Relaxed structures: Fm-3m CoSi2(111) on Im-3m W(111)

4 cells of CoSi2(111) on 3 of W(111), with [1-10] along [1-21]; the film is strained by +3.1% and +3.1% in the plane and −1.8% along its normal. The learned potential PET-MAD placed the film on the substrate, for up to three pairs of terminations. DFT then relaxed up to 6 Å on each side of the interface, with the rest of the substrate held and the rest of the film rigid, and the same atoms of each slab alone.

The strained slab of Fm-3m CoSi2(111) alone (16 Co and 32 Si atoms), relaxed in r2SCAN+rVV10:
48
Lattice="0 7.7376 0 -6.7009 -3.8688 0 0 0 24" pbc="T T F"
Si -3.352 1.932 6.955
Si -0.002 3.866 6.955
Si -3.352 5.801 6.955
Si -0.002 7.735 6.955
Co -5.588 -1.94 7.534
Co -2.237 -0.005 7.534
Co -5.587 1.929 7.534
Co -2.237 3.863 7.534
Si -4.47 -0.005 8.206
Si -1.12 1.93 8.205
Si -4.47 3.864 8.205
Si -1.12 5.798 8.205
Si -5.588 -1.941 9.797
Si -2.237 -0.007 9.797
Si -5.588 1.928 9.797
Si -2.237 3.862 9.797
Co -4.468 -0.002 10.509
Co -1.118 1.932 10.509
Co -4.468 3.867 10.509
Co -1.118 5.801 10.509
Si -3.351 1.933 11.185
Si 0 3.867 11.185
Si -3.351 5.801 11.185
Si 0 7.736 11.185
Si -4.468 -0.004 12.793
Si -1.118 1.93 12.793
Si -4.468 3.864 12.793
Si -1.118 5.799 12.793
Co -3.353 1.929 13.5
Co -0.003 3.863 13.5
Co -3.353 5.798 13.5
Co -0.003 7.732 13.5
Si -5.585 -1.938 14.221
Si -2.234 -0.004 14.221
Si -5.585 1.931 14.221
Si -2.234 3.865 14.221
Si -3.351 1.922 15.807
Si -0.001 3.857 15.807
Si -3.351 5.791 15.807
Si -0.001 7.726 15.807
Co -5.586 -1.949 16.503
Co -2.235 -0.015 16.503
Co -5.586 1.919 16.503
Co -2.235 3.854 16.503
Si -4.469 -0.011 17.088
Si -1.119 1.924 17.088
Si -4.469 3.858 17.088
Si -1.119 5.793 17.088
